Relaxed crystal structures

Rb2NaAlF6 (Fm-3m), relaxed in PBE:
{"group": "Fm-3m", "cell": {"a": 8.453}, "sites": [["Rb", "8c", 0.25, 0.25, 0.25], ["Al", "4a", 0, 0, 0], ["Na", "4b", 0.5, 0.5, 0.5], ["F", "24e", 0.2188, 0, 0]]}

RbLu2F7 (Cmmm), relaxed in PBE:
{"group": "Cmmm", "cell": {"a": 6.956, "b": 11.355, "c": 4.325}, "sites": [["Rb", "2c", 0.5, 0, 0.5], ["Lu", "4i", 0, 0.1922, 0], ["F", "4j", 0, 0.2014, 0.5], ["F", "2a", 0, 0, 0], ["F", "8p", 0.3112, 0.1469, 0]]}

RbLu2F7 (P4/mbm), relaxed in PBE:
{"group": "P4/mbm", "cell": {"a": 8.569, "c": 4.391}, "sites": [["Rb", "2b", 0, 0, 0.5], ["Lu", "4g", 0.1764, 0.6764, 0], ["F", "4h", 0.1851, 0.6851, 0.5], ["F", "2d", 0, 0.5, 0], ["F", "8i", 0.4366, 0.7079, 0]]}

RbScOF2 (I4/mmm), relaxed in PBE:
{"group": "I4/mmm", "cell": {"a": 8.439, "c": 8.595}, "sites": [["Rb", "4e", 0, 0, 0.2617], ["Rb", "4d", 0, 0.5, 0.25], ["Sc", "8h", 0.2313, 0.2313, 0], ["O", "8i", 0.2516, 0, 0], ["F", "8j", 0.255, 0.5, 0], ["F", "8f", 0.25, 0.25, 0.25]]}

Rb2LiScF6 (Fm-3m), relaxed in PBE:
{"group": "Fm-3m", "cell": {"a": 8.472}, "sites": [["Rb", "8c", 0.25, 0.25, 0.25], ["Sc", "4a", 0, 0, 0], ["Li", "4b", 0.5, 0.5, 0.5], ["F", "24e", 0.2412, 0, 0]]}

RbVF3 (Pm-3m), relaxed in PBE:
{"group": "Pm-3m", "cell": {"a": 4.224}, "sites": [["Rb", "1b", 0.5, 0.5, 0.5], ["V", "1a", 0, 0, 0], ["F", "3d", 0.5, 0, 0]]}

RbLiZrF6 (F-43m), relaxed in PBE:
{"group": "F-43m", "cell": {"a": 8.401}, "sites": [["Rb", "4c", 0.25, 0.25, 0.25], ["Zr", "4a", 0, 0, 0], ["Li", "4b", 0.5, 0.5, 0.5], ["F", "24f", 0.2419, 0, 0]]}

RbHfNF2 (I4/mmm), relaxed in PBE:
{"group": "I4/mmm", "cell": {"a": 8.715, "c": 8.625}, "sites": [["Rb", "4e", 0, 0, 0.2678], ["Rb", "4d", 0, 0.5, 0.25], ["Hf", "8h", 0.2251, 0.2251, 0], ["N", "8i", 0.2508, 0, 0], ["F", "8j", 0.2616, 0.5, 0], ["F", "8f", 0.25, 0.25, 0.25]]}
